Relaxed crystal structures

Ca3Ni4B4N3 (I4/mmm), relaxed in r2SCAN:
{"group": "I4/mmm", "cell": {"a": 3.488, "c": 25.596}, "sites": [["Ca", "2a", 0, 0, 0], ["Ca", "4e", 0, 0, 0.2972], ["Ni", "8g", 0, 0.5, 0.1], ["B", "4e", 0, 0, 0.1474], ["B", "4e", 0, 0, 0.4443], ["N", "2b", 0, 0, 0.5], ["N", "4e", 0, 0, 0.2014]]}

Li4NiCuN2 (P-3m1), relaxed in r2SCAN:
{"group": "P-3m1", "cell": {"a": 3.712, "c": 7.145}, "sites": [["Ni", "1a", 0, 0, 0], ["Cu", "1b", 0, 0, 0.5], ["N", "2c", 0, 0, 0.2478], ["Li", "2d", "1/3", "2/3", 0.2889], ["Li", "2d", "1/3", "2/3", 0.8131]]}

Li6Ni2CuN3 (P-3m1), relaxed in r2SCAN:
{"group": "P-3m1", "cell": {"a": 3.719, "c": 10.658}, "sites": [["Cu", "1a", 0, 0, 0], ["Ni", "2c", 0, 0, 0.3362], ["N", "2c", 0, 0, 0.1695], ["N", "1b", 0, 0, 0.5], ["Li", "2d", "1/3", "2/3", 0.2112], ["Li", "2d", "1/3", "2/3", 0.5388], ["Li", "2d", "1/3", "2/3", 0.8564]]}

Li7Ni2N3 (P-3m1), relaxed in r2SCAN:
{"group": "P-3m1", "cell": {"a": 3.695, "c": 10.865}, "sites": [["Li", "1a", 0, 0, 0], ["Ni", "2c", 0, 0, 0.3384], ["N", "2c", 0, 0, 0.1735], ["N", "1b", 0, 0, 0.5], ["Li", "2d", "1/3", "2/3", 0.2129], ["Li", "2d", "1/3", "2/3", 0.5377], ["Li", "2d", "1/3", "2/3", 0.8303]]}

LiSr3Ni2N3 (Cccm), relaxed in r2SCAN:
{"group": "Cccm", "cell": {"a": 15.752, "b": 5.251, "c": 7.481}, "sites": [["Sr", "4b", 0, 0.5, 0.25], ["Sr", "8g", 0.1712, 0, 0.25], ["Li", "4c", 0, 0, 0], ["Ni", "8l", 0.1675, 0.4905, 0], ["N", "8l", 0.0874, 0.7382, 0], ["N", "4e", 0.25, 0.25, 0]]}

LiCa3Ni2N3 (Cccm), relaxed in r2SCAN:
{"group": "Cccm", "cell": {"a": 15.396, "b": 5.125, "c": 6.805}, "sites": [["Ca", "4b", 0, 0.5, 0.25], ["Ca", "8g", 0.1704, 0, 0.25], ["Li", "4c", 0, 0, 0], ["Ni", "8l", 0.1673, 0.4935, 0], ["N", "8l", 0.0855, 0.7439, 0], ["N", "4e", 0.25, 0.25, 0]]}

LiBa3Ni2N3 (Cccm), relaxed in r2SCAN:
{"group": "Cccm", "cell": {"a": 15.986, "b": 5.34, "c": 8.205}, "sites": [["Ba", "4b", 0, 0.5, 0.25], ["Ba", "8g", 0.1713, 0, 0.25], ["Li", "4c", 0, 0, 0], ["Ni", "8l", 0.1685, 0.4883, 0], ["N", "8l", 0.0894, 0.7305, 0], ["N", "4e", 0.25, 0.25, 0]]}

LiCa4Ni3N4 (Pccm), relaxed in PBEsol:
{"group": "Pccm", "cell": {"a": 10.119, "b": 5.045, "c": 6.819}, "sites": [["Li", "2a", 0, 0, 0], ["Ni", "2d", 0.5, 0, 0], ["Ni", "4q", 0.2541, 0.4922, 0], ["N", "4q", 0.1298, 0.7423, 0], ["N", "4q", 0.3786, 0.2461, 0], ["Ca", "2g", 0, 0.5, 0.25], ["Ca", "2h", 0.5, 0.5, 0.25], ["Ca", "4i", 0.2554, 0, 0.25]]}

Ca3CuNi2N3 (Cccm), relaxed in PBEsol:
{"group": "Cccm", "cell": {"a": 15.125, "b": 5.038, "c": 6.859}, "sites": [["Ca", "4b", 0, 0.5, 0.25], ["Ca", "8g", 0.1687, 0, 0.25], ["Cu", "4c", 0, 0, 0], ["Ni", "8l", 0.1674, 0.4967, 0], ["N", "8l", 0.0846, 0.7469, 0], ["N", "4e", 0.25, 0.25, 0]]}

LiCa6Ni5N6 (P2/m), relaxed in PBEsol:
{"group": "P2/m", "cell": {"a": 8.084, "b": 6.833, "c": 5.047, "beta": 110.52}, "sites": [["Li", "1a", 0, 0, 0], ["Ni", "2m", 0.3349, 0, 0.656], ["Ni", "1b", 0, 0.5, 0], ["Ni", "2n", 0.3344, 0.5, 0.6633], ["N", "2m", 0.1733, 0, 0.8231], ["N", "1g", 0.5, 0, 0.5], ["N", "2n", 0.1678, 0.5, 0.3303], ["N", "1e", 0.5, 0.5, 0], ["Ca", "2k", 0, 0.2494, 0.5], ["Ca", "4o", 0.3372, 0.2492, 0.16]]}

LiCa6Ni5N6 (P2/m), relaxed in r2SCAN:
{"group": "P2/m", "cell": {"a": 8.136, "b": 6.886, "c": 5.081, "beta": 110.41}, "sites": [["Li", "1a", 0, 0, 0], ["Ni", "2m", 0.3344, 0, 0.6549], ["Ni", "1b", 0, 0.5, 0], ["Ni", "2n", 0.3343, 0.5, 0.6633], ["N", "2m", 0.1733, 0, 0.8227], ["N", "1g", 0.5, 0, 0.5], ["N", "2n", 0.1675, 0.5, 0.33], ["N", "1e", 0.5, 0.5, 0], ["Ca", "2k", 0, 0.2493, 0.5], ["Ca", "4o", 0.3375, 0.2488, 0.1607]]}

Li6Ni2CuN3 (P-31m), relaxed in r2SCAN:
{"group": "P-31m", "cell": {"a": 6.456, "c": 3.531}, "sites": [["Cu", "1b", 0, 0, 0.5], ["Ni", "2d", "1/3", "2/3", 0.5], ["N", "1a", 0, 0, 0], ["N", "2c", "1/3", "2/3", 0], ["Li", "6k", 0.332, 0, 0.1125]]}

Li6Ni2CuN3 (R-3), relaxed in r2SCAN:
{"group": "R-3", "cell": {"a": 6.431, "c": 10.664}, "sites": [["Cu", "3a", 0, 0, 0], ["Ni", "6c", 0, 0, 0.3357], ["N", "6c", 0, 0, 0.1693], ["N", "3b", 0, 0, 0.5], ["Li", "18f", 0.3302, -0.0016, 0.2026]]}
